Relaxed structures: amorphous SiO2/HfO2 with an oxide layer of 75% Bi and 25% Sn

Each slab has the added oxide between SiO2 below and HfO2 above. Learned potentials melted, quenched and relaxed it. DFT then relaxed only its middle, for up to 12 steps.

A slab (Bi6Hf24O109Si24Sn2), relaxed in r2SCAN:
165
Lattice="10.5 0 0 0 10.5 0 0 0 30" pbc="T T F"
O 8.393 4.509 5.314
O 8.244 7.063 5.304
O 7.973 9.884 5.389
O 0.347 5.81 5.525
O 7.394 2.097 5.656
O 5.726 4.216 5.789
O 3.001 4.612 5.818
Si 9.213 5.822 5.84
O 9.852 1.128 5.992
Si 7.237 3.66 6.093
Si 8.273 8.459 6.145
Si 8.248 0.815 6.165
O 0.649 3.451 6.236
Si 1.443 4.853 6.329
O 4.195 2.248 6.425
Si 4.308 3.884 6.512
O 9.821 8.393 6.582
Si 0.405 1.994 6.872
O 1.873 1.411 7.123
O 1.326 9.439 7.392
Si 3.43 1.327 7.513
O 9.158 5.789 7.467
O 7.431 8.527 7.561
O 3.8 10.243 7.617
O 7.784 0.582 7.718
O 7.485 3.846 7.705
O 1.698 5.361 7.859
Si 0.031 8.687 7.985
O 4.382 4.26 8.116
O 3.086 7.684 8.18
Si 2.68 9.255 8.24
O 10.147 2.132 8.268
Si 8.338 4.94 8.563
Si 7.905 9.722 8.599
Si 1.965 6.646 8.798
O 0.535 7.417 8.855
O 9.495 9.501 8.929
O 3.798 1.893 8.985
Si 4.325 3.327 9.471
O 9.517 4.301 9.482
Si 9.859 2.748 9.692
O 7.511 5.729 9.69
O 2.389 9.774 9.743
O 7.102 9.819 9.984
O 5.811 3.119 10.082
O 8.482 2.118 10.314
O 2.406 6.332 10.322
O 0.796 2.552 10.398
O 3.225 3.815 10.582
Si 7.069 2.612 10.988
Si 1.786 3.474 11.291
Si 7.65 5.573 11.323
Si 2.169 9.875 11.335
Si 7.031 10.162 11.575
O 0.808 4.654 11.719
O 0.913 0.293 11.794
O 6.569 1.253 11.764
O 7.44 3.995 11.804
O 6.4 6.471 11.76
Si 2.549 7.037 11.773
O 1.687 8.393 11.795
O 8.96 6.196 12.024
O 4.08 7.318 12.08
O 3.469 10.397 12.096
O 5.917 9.148 12.217
O 8.347 9.885 12.435
Si 5.586 7.599 12.546
O 2.13 2.564 12.609
Si 1.093 1.356 12.984
O 1.994 6.318 13.145
Sn 10.475 5.707 13.153
O 10.097 1.936 13.262
Bi 4.079 0.445 14.062
O 5.834 7.198 14.104
O 1.751 0.697 14.323
O 9.746 4.326 14.392
Bi 8.578 10.24 14.512
Si 9.55 2.738 14.576
O 4.027 8.98 14.702
O 0.089 6.889 14.793
O 8.032 2.284 14.895
Bi 5.177 4.918 14.871
O 6.502 10.456 15.142
Bi 2.33 7.484 15.177
O 8.135 8.334 15.489
O 3.439 5.755 15.626
O 10.448 2.26 15.829
Bi 5.938 8.427 15.886
O 5.362 2.777 16.04
O 6.269 5.884 16.3
O 0.381 9.461 16.27
Hf 1.282 0.816 16.431
O 3.307 0.526 16.522
Sn 9.744 7.729 16.521
Hf 7.141 1.812 16.718
Bi 0.295 4.784 16.812
O 8.957 5.899 17.042
O 8.442 0.354 17.231
O 2.153 2.721 17.208
O 1.013 6.928 17.419
Hf 4.091 2.089 17.486
O 7.761 3.363 17.819
Hf 6.91 5.188 18.035
O 5.814 1.01 18.167
O 0.62 0.863 18.369
O 5.195 4.206 18.41
O 9.525 8.288 18.533
O 10.376 3.819 18.624
O 6.408 7.294 18.931
Hf 9.381 10.447 18.928
Hf 1.529 2.664 19.239
O 3.083 8.123 19.193
Hf 1.127 7.869 19.297
O 3.444 2.041 19.415
O 2.398 4.395 19.633
O 8.197 5.368 19.69
O 8.251 1.537 19.75
Hf 8.964 3.43 19.992
Hf 6.395 0.666 20.131
Hf 8.12 7.469 20.064
Hf 4.719 7.758 20.15
O 7.886 9.55 20.104
Hf 4.219 4.014 20.161
O 0.325 9.511 20.365
O 0.817 6.529 20.59
O 0.187 2.411 20.728
O 5.613 2.44 20.662
O 4.879 5.879 20.678
O 5.361 9.508 20.851
O 7.051 6.99 21.664
O 9.402 7.727 21.866
O 8.978 3.757 22.032
O 3.863 4.154 22.242
Hf 10.288 9.685 22.316
O 3.881 0.775 22.401
O 6.494 0.773 22.351
O 9.201 0.877 22.379
O 6.391 4.22 22.36
O 3.931 7.624 22.366
O 1.109 4.247 22.584
Hf 0.44 6.244 22.567
Hf 5.371 2.501 22.737
Hf 0.039 2.446 22.844
Hf 5.477 6.035 22.767
O 1.181 0.589 22.909
O 1.203 8.192 23.114
Hf 5.278 9.714 23.08
Hf 8.052 7.456 23.439
O 6.076 7.983 23.569
Hf 7.963 4.148 23.763
O 9.356 5.88 23.775
Hf 7.831 0.835 23.916
Hf 2.657 4.25 23.887
O 8.791 9.356 23.878
Hf 2.756 0.971 24.048
Hf 2.897 7.597 24.024
O 6.725 2.587 24.245
O 4.004 2.571 24.278
O 6.926 5.822 24.265
O 4.082 5.863 24.286
O 1.627 6.006 24.328
O 9.2 2.504 24.397
O 1.526 2.58 24.449
O 3.458 9.552 24.473
O 6.215 10.392 24.655

A slab (Bi6Hf24O109Si24Sn2), relaxed in r2SCAN:
165
Lattice="10.5 0 0 0 10.5 0 0 0 30" pbc="T T F"
O 4.413 2.258 5.405
O 3.94 5.146 5.455
O 2.058 3.404 5.594
O 4.41 7.723 5.709
O 5.436 10.142 5.796
O 2.868 0.084 5.866
Si 3.628 3.621 5.939
O 1.858 6.798 5.864
O 9.622 7.086 5.913
O 0.536 1.276 6.103
O 7.02 7.79 6.071
Si 4.308 0.776 6.154
Si 3.434 6.524 6.191
O 0.703 9.109 6.284
O 10.113 3.799 6.435
Si 5.616 8.594 6.36
Si 0.883 2.815 6.523
O 7.891 5.193 6.544
Si 0.564 7.515 6.541
Si 1.424 10.497 6.602
Si 8.194 6.815 6.665
Si 8.693 3.921 7.208
O 8.135 2.381 7.256
O 3.928 3.719 7.528
O 4.317 1.161 7.745
O 3.536 6.479 7.801
O 1.507 2.741 8.039
O 5.439 8.671 7.977
O 0.491 7.145 8.137
O 1.609 0.13 8.224
O 8.406 7.182 8.245
O 6.822 0.281 8.274
Si 7.302 1.797 8.54
Si 4.563 2.6 8.482
O 6.127 2.892 8.58
O 8.848 4.271 8.769
Si 1.221 1.483 9.027
Si 6.03 9.64 9.127
Si 9.74 7.282 9.184
O 10.168 1.696 9.325
Si 3.79 6.401 9.405
O 5.395 6.125 9.513
O 3.936 2.759 9.934
O 9.759 8.677 10.023
O 7.829 1.77 10.077
O 6.717 8.456 10.079
O 4.991 10.473 10.059
O 2.862 5.332 10.215
O 9.989 6.043 10.215
Si 8.872 4.896 10.259
O 1.964 1.158 10.414
O 3.588 7.726 10.39
Si 6.399 6.887 10.542
Si 9.323 1.998 10.648
O 7.56 5.74 10.777
Si 2.972 2.207 11.091
O 9.29 3.582 11.168
O 1.964 3.324 11.647
Si 4.851 0.19 11.655
O 9.771 0.96 11.794
Si 2.563 4.834 11.757
Si 4.137 7.854 11.935
Sn 10.018 9.437 11.897
O 5.587 7.102 11.957
O 3.94 1.441 12.115
O 6.352 0.441 12.194
O 1.033 8.271 12.176
O 4.209 9.402 12.323
O 1.405 5.68 12.522
O 8.211 8.966 12.475
O 3.948 4.627 12.555
Si 1.576 7.155 13.191
O 3.22 7.295 13.158
Si 7.238 9.989 13.22
Bi 7.354 2.626 13.284
O 7.982 0.72 13.997
O 0.007 9.869 14.108
O 6.293 9.241 14.245
O 5.642 2.859 14.4
Bi 4.667 4.918 14.538
O 0.974 7.341 14.665
Bi 10.149 1.397 14.981
O 8.179 2.949 15.225
O 2.805 5.045 15.435
Hf 10.394 8.682 15.745
O 8.536 8.086 15.782
Hf 6.925 9.197 16.131
O 1.459 2.133 16.221
Bi 3.4 8.193 16.348
Sn 6.508 2.69 16.38
O 9.288 0.115 16.515
O 5.976 0.671 16.467
O 5.531 7.91 16.473
O 4.933 3.882 16.642
O 10.443 4.789 16.632
Hf 1.703 4.017 16.73
O 1.442 9.621 16.729
O 7.459 4.47 17.494
Hf 9.191 5.733 17.884
Bi 5.55 5.774 17.921
O 10.388 7.415 17.876
O 3.848 9.646 17.925
Hf 2.051 0.426 18.126
O 3.39 7.041 18.085
O 3.737 1.635 18.234
O 7.208 9.702 18.216
O 7.212 1.878 18.267
O 7.496 6.95 18.261
O 0.23 1.372 18.425
Hf 8.867 0.529 18.534
Hf 5.442 0.434 18.565
O 2.005 3.816 18.762
O 9.659 4.413 19.302
O 5.127 4.293 19.485
O 1.829 9.492 19.518
Bi 7.316 3.534 19.739
Hf 3.671 8.22 19.733
O 9.228 9.501 19.708
Hf 0.334 2.869 19.808
Hf 3.713 2.943 19.777
Hf 0.279 8.063 19.765
Hf 7.264 8.218 19.768
O 5.41 9.473 19.939
O 5.398 1.729 20.217
O 9.02 1.835 20.217
O 5.481 7.008 20.158
O 2.028 1.744 20.302
O 1.98 7.037 20.329
O 9.028 6.989 20.296
O 0.237 2.904 21.911
O 3.739 2.902 21.909
O 7.239 2.902 21.909
O 0.237 8.155 21.919
O 3.737 8.153 21.913
O 7.242 8.152 21.916
O 0.24 0.377 22.108
O 3.74 0.376 22.106
O 7.244 0.375 22.109
O 0.24 5.629 22.111
O 3.739 5.628 22.11
O 7.241 5.627 22.109
Hf 1.99 1.492 22.394
Hf 5.492 1.49 22.393
Hf 8.991 1.492 22.395
Hf 1.989 6.743 22.402
Hf 5.491 6.741 22.4
Hf 8.99 6.743 22.403
Hf 0.239 4.155 23.497
Hf 3.739 4.153 23.495
Hf 7.24 4.153 23.495
Hf 0.24 9.408 23.501
Hf 3.741 9.406 23.498
Hf 7.242 9.405 23.5
O 1.989 0.054 23.921
O 5.492 0.053 23.92
O 8.992 0.052 23.924
O 1.992 2.861 23.865
O 5.49 2.861 23.863
O 8.987 2.86 23.868
O 1.989 5.301 23.925
O 5.49 5.301 23.923
O 8.99 5.3 23.925
O 1.995 8.112 23.873
O 5.487 8.113 23.868
O 8.988 8.11 23.877

A slab (Bi6Hf24O109Si24Sn2), relaxed in r2SCAN:
165
Lattice="10.5 0 0 0 10.5 0 0 0 30" pbc="T T F"
O 0.461 9.756 5.384
O 0.655 1.933 5.489
O 9.621 7.134 5.579
O 3.019 0.403 5.816
O 9.746 4.379 5.883
Si 1.363 0.512 5.993
Si 9.87 8.713 6.077
O 8.379 9.39 6.067
Si 10.28 2.947 6.474
Si 9.252 5.818 6.527
O 5.738 10.232 6.496
O 7.651 5.815 6.932
O 3.642 8.702 6.934
Si 4.124 10.233 6.874
O 8.962 2.128 7.012
O 4.944 6.432 7.01
Si 7.14 9.61 7.124
O 2.16 6.698 7.473
O 0.056 8.493 7.53
O 1.25 0.537 7.609
Si 3.674 7.267 7.645
Si 6.43 6.566 7.724
O 0.745 3.134 7.789
O 6.796 8.162 7.788
O 10.139 5.967 7.883
Si 0.728 7.141 8.125
O 7.773 0.113 8.238
O 4.055 0.388 8.367
Si 8.644 1.46 8.464
Si 0.999 1.764 8.646
O 6.143 5.999 9.246
O 3.961 7.389 9.24
O 10.05 1.338 9.29
O 7.738 2.523 9.355
O 2.263 1.78 9.646
O 0.942 7.165 9.718
Si 3.283 0.491 9.789
Si 5.174 6.906 10.174
O 2.335 9.701 10.157
O 5.462 3.515 10.45
O 5.953 8.243 10.631
Si 7.032 3.116 10.698
O 4.33 0.568 11.043
O 7.691 4.53 11.241
Si 0.467 6.919 11.23
O 9.416 6.524 11.28
O 4.656 5.952 11.357
O 3.043 3.883 11.491
Si 4.601 4.324 11.558
Si 1.813 9.571 11.7
O 6.965 1.895 11.789
O 7.847 9.777 11.891
O 1.273 5.746 12.005
O 0.788 8.347 11.962
Si 6.729 8.59 12.009
O 1.226 0.52 12.054
Si 8.255 5.783 12.152
O 9.366 1.388 12.309
O 0.784 3.107 12.55
Si 1.842 4.314 12.486
O 7.272 7.117 12.51
Si 7.887 0.811 12.558
Si 4.396 10.42 12.559
O 3.096 9.408 12.689
Si 0.346 1.584 12.878
O 5.588 9.339 12.908
O 5.184 4.059 13.03
O 8.744 5.152 13.536
O 4.397 1.078 13.684
O 2.47 4.504 13.997
O 7.626 0.669 14.143
O 0.411 1.177 14.444
Sn 4.377 3.327 14.667
Bi 3.049 6.357 15.034
Bi 9.493 9.674 14.963
O 6.267 3.123 15.344
Bi 7.523 4.957 15.313
O 0.731 8.472 15.416
O 4.447 5.07 15.7
Bi 3.814 0.125 15.77
O 3.245 2.177 15.773
Bi 7.361 1.549 16.264
O 7.979 8.726 16.27
Bi 0.775 1.971 16.515
O 8.9 3.858 16.581
O 9.181 6.498 16.645
O 9.605 0.45 16.75
O 1.919 6.179 16.803
O 5.577 0.517 16.924
O 2.035 0.302 17.028
O 6.42 6.56 17.071
Sn 0.448 7.567 17.089
Si 7.802 7.404 17.155
Hf 9.301 4.942 18.329
O 0.657 3.973 18.436
O 0.285 9.049 18.472
O 7.529 1.607 18.704
O 3.961 4.235 18.651
O 7.339 4.424 18.669
O 8.169 7.13 18.72
O 3.985 9.479 18.674
O 0.479 1.33 18.834
O 0.363 6.463 18.807
O 3.88 6.736 18.766
O 7.436 9.606 18.81
O 3.92 1.464 18.901
Hf 5.586 5.47 18.902
Hf 9.182 0.185 19.028
Hf 2.265 5.383 18.999
Hf 2.309 0.177 19.088
Hf 5.668 0.189 19.084
O 9.278 3.966 20.171
Hf 3.94 8.106 20.239
Hf 0.487 2.81 20.272
Hf 3.971 2.887 20.294
Hf 7.444 2.957 20.251
Hf 0.343 7.926 20.339
Hf 7.545 8.171 20.354
O 2.127 9.165 20.412
O 2.196 3.983 20.488
O 5.679 4.027 20.469
O 5.843 6.712 20.525
O 5.67 9.231 20.544
O 9.306 9.331 20.528
O 5.776 1.493 20.705
O 9.199 1.481 20.701
O 2.17 6.649 20.687
O 2.185 1.451 20.756
O 9.209 6.798 20.877
O 0.472 2.621 22.408
O 3.969 2.623 22.405
O 7.47 2.624 22.406
O 0.474 7.874 22.401
O 3.972 7.873 22.403
O 7.474 7.874 22.402
O 0.471 0.094 22.602
O 3.971 0.096 22.598
O 7.473 0.098 22.6
O 0.468 5.346 22.602
O 3.972 5.346 22.601
O 7.469 5.346 22.6
Hf 2.22 1.21 22.89
Hf 5.722 1.21 22.887
Hf 9.223 1.211 22.891
Hf 2.22 6.46 22.886
Hf 5.721 6.461 22.887
Hf 9.219 6.46 22.888
Hf 0.47 3.874 23.992
Hf 3.97 3.873 23.99
Hf 7.468 3.873 23.99
Hf 0.471 9.121 23.989
Hf 3.971 9.124 23.988
Hf 7.472 9.124 23.988
O 2.221 2.578 24.363
O 5.72 2.577 24.36
O 9.222 2.579 24.363
O 2.22 5.019 24.413
O 5.72 5.02 24.415
O 9.217 5.019 24.416
O 2.22 7.828 24.357
O 5.723 7.83 24.358
O 9.221 7.829 24.359
O 2.221 10.269 24.415
O 5.72 10.27 24.412
O 9.22 10.27 24.417

A slab (Bi6Hf24O109Si24Sn2), relaxed in r2SCAN:
165
Lattice="10.5 0 0 0 10.5 0 0 0 30" pbc="T T F"
O 3.448 8.718 5.334
O 0.634 7.739 5.489
O 6.03 9.548 5.464
O 8.596 8.468 5.823
O 4.009 0.845 5.931
Si 4.506 9.771 6.045
O 7.993 0.663 6.096
Si 2.166 7.961 6.06
O 9.42 3.087 6.214
Si 7.485 9.611 6.237
O 9.349 5.873 6.306
O 2.666 6.396 6.286
O 3.148 3.468 6.398
Si 9.773 7.464 6.378
O 10.472 0.589 6.48
Si 9.185 1.55 6.774
Si 3.411 1.947 6.993
Si 9.834 4.478 7.019
Si 2.521 4.906 6.994
O 0.948 4.583 7.168
O 1.863 9.152 7.175
Si 1.078 0.036 7.536
O 4.611 9.432 7.643
O 2.069 1.305 7.651
O 7.209 9.273 7.8
O 10.144 7.732 7.955
O 4.399 2.02 8.291
O 8.902 1.745 8.374
O 3.348 5.159 8.352
O 9.188 4.302 8.508
Si 5.838 8.989 8.598
O 0.243 10.16 8.876
O 5.655 7.423 8.986
Si 0.062 8.591 9.289
Si 9.272 2.965 9.393
Si 3.797 1.962 9.862
O 0.281 2.772 9.917
Si 3.757 4.97 9.866
O 7.812 6.216 10.017
O 1.457 8.043 9.969
O 5.973 9.74 9.994
O 5.334 5.199 10.129
O 2.377 1.261 10.248
Si 6.241 6.538 10.236
O 3.534 3.475 10.331
O 0.109 5.888 10.316
O 9.416 8.214 10.404
O 8.245 3.265 10.578
Si 9.192 6.608 10.744
O 2.857 5.951 10.783
O 4.815 1.324 10.903
Si 1.433 6.697 10.89
Si 1.149 1.987 11.033
Si 5.934 0.236 11.255
O 7.293 1.067 11.42
O 0.202 0.912 11.782
O 6.038 6.958 11.814
Si 7.64 2.578 11.913
O 1.66 3.043 12.166
O 9.094 6.3 12.345
O 6.444 3.459 12.507
O 1.132 6.907 12.476
O 5.693 9.891 12.599
O 8.799 2.373 13.007
Bi 5.211 5.042 13.046
Si 9.896 1.18 13.198
Si 10.427 6.188 13.341
Bi 6.991 8.437 13.36
Si 1.264 3.302 13.733
O 0.325 4.668 13.739
O 9.311 10.297 13.714
O 0.46 1.952 14.198
O 2.576 3.495 14.643
O 6.391 5.655 14.616
O 10.036 7.032 14.655
O 5.464 8.166 14.702
O 3.383 6.1 15.231
Bi 10.395 9.189 15.431
Sn 5.165 6.535 15.995
Bi 4.524 9.884 16.005
O 8.362 9.395 16.083
O 2.374 9.309 16.247
Bi 2.725 4.571 16.499
Bi 9.093 6.201 16.706
O 4.885 4.811 17.077
O 10.421 4.687 17.152
O 10.364 7.81 17.215
O 5.031 8.122 17.231
O 5.99 0.58 17.304
O 0.58 0.501 17.391
Si 2.01 10.24 17.526
O 3.312 0.708 17.623
Hf 7.833 10.45 17.638
O 8.575 1.669 18.502
O 3.703 3.002 18.852
O 7.018 9.196 18.936
O 1.768 9.342 18.901
Hf 4.862 1.252 19.026
O 6.525 6.173 19.008
O 9.205 6.3 18.966
O 0.909 2.775 19.127
O 6.234 2.806 19.067
O 1.272 6.229 19.115
O 3.975 6.303 19.078
O 9.462 9.725 19.098
Hf 0.027 4.615 19.212
Sn 10.36 1.053 19.328
Hf 5.109 4.554 19.297
Hf 0.025 7.931 19.344
Hf 5.245 7.92 19.394
O 4.452 9.752 19.391
O 8.89 4.201 20.32
Hf 7.645 2.531 20.496
Hf 2.486 2.819 20.543
Hf 7.804 6.129 20.544
Hf 2.635 6.263 20.628
O 3.666 1.168 20.716
Hf 7.972 9.624 20.69
Hf 2.814 9.724 20.663
O 3.714 4.484 20.849
O 9.047 7.879 20.829
O 1.208 0.824 20.883
O 6.423 0.841 20.853
O 8.998 1.003 20.923
O 3.795 7.94 20.944
O 1.157 4.507 21.022
O 6.436 4.487 21.019
O 1.242 8.015 21.026
O 6.501 7.895 21.055
O 2.309 2.698 22.69
O 7.559 2.688 22.691
O 2.312 6.186 22.685
O 7.561 6.19 22.688
O 2.311 9.689 22.689
O 7.562 9.684 22.69
O 5.034 2.687 22.884
O 10.282 2.692 22.881
O 5.036 6.187 22.881
O 10.285 6.19 22.878
O 5.036 9.686 22.881
O 10.287 9.693 22.883
Hf 0.9 0.943 23.174
Hf 6.15 0.937 23.174
Hf 0.902 4.441 23.171
Hf 6.151 4.439 23.173
Hf 0.903 7.939 23.169
Hf 6.154 7.937 23.174
Hf 3.566 2.689 24.272
Hf 8.816 2.689 24.274
Hf 3.567 6.187 24.269
Hf 8.819 6.188 24.271
Hf 3.567 9.686 24.271
Hf 8.817 9.687 24.273
O 2.273 0.945 24.643
O 7.523 0.938 24.644
O 2.274 4.445 24.647
O 7.525 4.441 24.644
O 2.275 7.938 24.641
O 7.526 7.939 24.647
O 4.713 0.935 24.697
O 9.964 0.94 24.699
O 4.716 4.438 24.697
O 9.966 4.439 24.697
O 4.716 7.937 24.698
O 9.967 7.938 24.693

A slab (Bi6Hf24O109Si24Sn2), relaxed in r2SCAN:
165
Lattice="10.5 0 0 0 10.5 0 0 0 30" pbc="T T F"
O 6.463 9.793 5.446
O 0.962 0.732 5.5
O 8.982 10.395 5.507
O 3.79 0.089 5.728
O 9.45 2.54 5.748
O 8.366 7.775 5.684
O 7.145 3.904 5.827
Si 7.912 9.303 6.025
Si 9.97 1.032 6.107
O 9.337 5.275 6.057
O 4.889 5.607 6.13
O 4.597 8.189 6.175
Si 5.062 9.721 6.284
Si 2.286 0.317 6.364
O 4.737 3.018 6.37
Si 8.681 3.822 6.395
Si 5.747 4.28 6.562
Si 9.066 6.73 6.739
Si 4.341 6.861 7.035
O 0.046 7.358 7.069
O 1.889 9.407 7.075
O 2.49 1.681 7.237
O 2.732 6.909 7.381
Si 3.699 2.698 7.56
Si 1.471 7.931 7.633
O 9.979 0.842 7.723
O 7.829 9.237 7.659
O 5.452 10.163 7.823
O 8.748 3.639 8.015
O 8.011 6.479 7.999
O 3.157 4.156 8.1
O 6.177 4.528 8.113
O 5.326 6.929 8.345
O 0.675 4.201 8.739
Si 6.609 5.971 8.719
Si 6.807 9.943 8.713
O 4.516 2.015 8.779
O 7.716 0.745 9.14
Si 9.336 0.814 9.198
O 1.25 8.137 9.203
Si 9.729 3.724 9.289
Si 2.173 4.091 9.415
O 9.757 2.217 9.941
O 9.942 10.037 9.994
O 2.709 0.204 10.05
Si 3.699 1.509 10.079
O 6.239 9.408 10.149
O 2.579 2.72 10.242
O 6.811 6.086 10.273
O 9.359 4.793 10.439
Si 0.27 8.678 10.35
O 2.249 5.191 10.595
O 9.741 7.492 10.703
O 4.896 1.06 11.113
Si 9.59 6.061 11.444
Si 5.393 9.997 11.443
Si 2.553 10.002 11.544
O 1.26 9.017 11.587
O 3.967 9.217 11.728
Si 6.779 5.733 11.846
O 6.423 4.189 12.006
Si 1.913 5.146 12.21
O 0.412 5.807 12.355
O 8.276 6.15 12.376
O 2.306 0.675 12.63
O 5.653 6.653 12.563
Bi 0.681 1.964 12.807
O 6.272 9.867 12.78
O 1.883 3.693 12.914
O 3.011 6.077 12.921
Si 4.445 6.384 13.619
Bi 6.113 3.314 13.9
O 4.223 7.811 14.379
O 4.872 5.083 14.542
O 7.72 4.367 14.635
Sn 5.617 9.264 14.576
O 0.47 1.548 14.816
O 4.726 0.426 15.027
Bi 9.83 6.562 15.345
O 7.013 8.223 15.416
O 10.276 4.518 15.693
Si 10.093 1.366 16.183
O 8.666 2.131 16.18
O 2.639 5.503 16.182
O 5.989 3.249 16.312
O 3.276 3.02 16.445
Sn 1.45 3.903 16.61
Hf 7.972 4.019 16.588
Bi 2.712 7.596 16.572
O 8.309 6.181 16.672
O 10.091 10.33 16.725
Hf 4.571 4.739 16.779
O 4.736 6.771 16.796
Bi 4.793 1.354 16.951
O 0.391 6.969 17.124
O 0.5 2.23 17.292
Hf 6.642 7.43 17.262
O 5.406 9.319 17.335
O 6.456 5.167 17.805
O 9.123 4.221 18.447
O 8.214 8.377 18.376
O 1.208 4.603 18.474
Hf 9.789 9.762 18.646
O 3.592 0.536 18.721
O 8.659 1.009 18.747
O 3.034 7.94 18.667
O 4.016 4.454 18.761
Hf 10.103 6.093 18.932
Hf 4.621 9.242 19.145
Hf 10.041 2.537 19.235
O 5.879 7.505 19.305
O 0.309 8.162 19.429
O 0.666 0.508 19.466
O 6.248 2.468 19.472
Bi 5.931 4.502 19.846
Hf 2.429 4.437 20.2
Hf 2.406 1.071 20.291
Hf 7.396 1.086 20.307
Hf 7.507 8.128 20.311
O 6.159 9.933 20.254
O 1.147 2.796 20.361
O 8.653 6.454 20.42
Hf 2.012 7.7 20.402
O 0.91 5.95 20.453
O 8.745 9.738 20.704
O 8.802 2.541 20.813
O 3.566 2.736 20.803
O 3.414 6.195 20.818
O 3.173 9.579 20.779
O 2.248 0.952 22.431
O 7.501 0.957 22.417
O 2.248 4.441 22.438
O 7.501 4.453 22.417
O 2.251 7.939 22.43
O 7.503 7.951 22.414
O 4.771 0.953 22.614
O 10.025 0.953 22.626
O 4.773 4.451 22.62
O 10.026 4.452 22.63
O 4.774 7.949 22.611
O 10.029 7.954 22.621
Hf 3.653 2.701 22.916
Hf 8.91 2.704 22.909
Hf 3.656 6.199 22.916
Hf 8.911 6.204 22.905
Hf 3.658 9.7 22.908
Hf 8.913 9.703 22.906
Hf 0.993 0.949 24.017
Hf 6.242 0.954 24
Hf 0.991 4.448 24.022
Hf 6.245 4.454 24.002
Hf 0.993 7.949 24.015
Hf 6.244 7.953 23.997
O 2.284 2.694 24.395
O 5.093 2.703 24.436
O 7.532 2.707 24.374
O 10.341 2.701 24.446
O 2.283 6.198 24.39
O 5.093 6.207 24.436
O 7.533 6.207 24.369
O 10.341 6.204 24.442
O 2.285 9.695 24.379
O 5.093 9.703 24.429
O 7.532 9.704 24.367
O 10.342 9.701 24.443
